Relaxed crystal structures

Na5MgSnSb (P-6m2), relaxed in r2SCAN+rVV10:
{"group": "P-6m2", "cell": {"a": 5.153, "c": 9.697}, "sites": [["Na", "1a", 0, 0, 0], ["Sb", "1c", "1/3", "2/3", 0], ["Mg", "1b", 0, 0, 0.5], ["Sn", "1f", "2/3", "1/3", 0.5], ["Na", "2h", "1/3", "2/3", 0.3262], ["Na", "2i", "2/3", "1/3", 0.1625]]}

Na5MgGeSb (P-6m2), relaxed in r2SCAN+rVV10:
{"group": "P-6m2", "cell": {"a": 5.034, "c": 9.512}, "sites": [["Na", "1a", 0, 0, 0], ["Sb", "1c", "1/3", "2/3", 0], ["Mg", "1b", 0, 0, 0.5], ["Ge", "1f", "2/3", "1/3", 0.5], ["Na", "2h", "1/3", "2/3", 0.3305], ["Na", "2i", "2/3", "1/3", 0.1688]]}

Li5MgSnSb (R3m), relaxed in r2SCAN+rVV10:
{"group": "R3m", "cell": {"a": 4.701, "c": 23.065}, "sites": [["Sb", "3a", 0, 0, 0], ["Mg", "3a", 0, 0, 0.1274], ["Li", "3a", 0, 0, 0.2534], ["Li", "3a", 0, 0, 0.377], ["Sn", "3a", 0, 0, 0.5016], ["Li", "3a", 0, 0, 0.6246], ["Li", "3a", 0, 0, 0.7475], ["Li", "3a", 0, 0, 0.8741]]}

Li5CdSnSb (R3m), relaxed in r2SCAN+rVV10:
{"group": "R3m", "cell": {"a": 4.694, "c": 23.144}, "sites": [["Sb", "3a", 0, 0, 0], ["Cd", "3a", 0, 0, 0.1302], ["Li", "3a", 0, 0, 0.2551], ["Li", "3a", 0, 0, 0.3789], ["Sn", "3a", 0, 0, 0.5058], ["Li", "3a", 0, 0, 0.6287], ["Li", "3a", 0, 0, 0.7538], ["Li", "3a", 0, 0, 0.8771]]}

Li5ZnSnSb (R3m), relaxed in r2SCAN+rVV10:
{"group": "R3m", "cell": {"a": 4.569, "c": 22.652}, "sites": [["Sb", "3a", 0, 0, 0], ["Zn", "3a", 0, 0, 0.1279], ["Li", "3a", 0, 0, 0.2504], ["Li", "3a", 0, 0, 0.3754], ["Sn", "3a", 0, 0, 0.4998], ["Li", "3a", 0, 0, 0.6261], ["Li", "3a", 0, 0, 0.7521], ["Li", "3a", 0, 0, 0.8748]]}

Li5ZnSnSb (P-6m2), relaxed in r2SCAN+rVV10:
{"group": "P-6m2", "cell": {"a": 4.581, "c": 8.484}, "sites": [["Li", "1a", 0, 0, 0], ["Sb", "1c", "1/3", "2/3", 0], ["Zn", "1b", 0, 0, 0.5], ["Sn", "1f", "2/3", "1/3", 0.5], ["Li", "2h", "1/3", "2/3", 0.3301], ["Li", "2i", "2/3", "1/3", 0.1571]]}

Li5ZnSnSb (R3m), relaxed in r2SCAN+rVV10:
{"group": "R3m", "cell": {"a": 4.571, "c": 45.201}, "sites": [["Sb", "3a", 0, 0, 0], ["Li", "3a", 0, 0, 0.0624], ["Li", "3a", 0, 0, 0.1258], ["Li", "3a", 0, 0, 0.1879], ["Sn", "3a", 0, 0, 0.2491], ["Li", "3a", 0, 0, 0.312], ["Li", "3a", 0, 0, 0.3737], ["Li", "3a", 0, 0, 0.4365], ["Sn", "3a", 0, 0, 0.4989], ["Zn", "3a", 0, 0, 0.5614], ["Li", "3a", 0, 0, 0.6225], ["Li", "3a", 0, 0, 0.686], ["Sb", "3a", 0, 0, 0.7496], ["Zn", "3a", 0, 0, 0.8139], ["Li", "3a", 0, 0, 0.8761], ["Li", "3a", 0, 0, 0.9373]]}
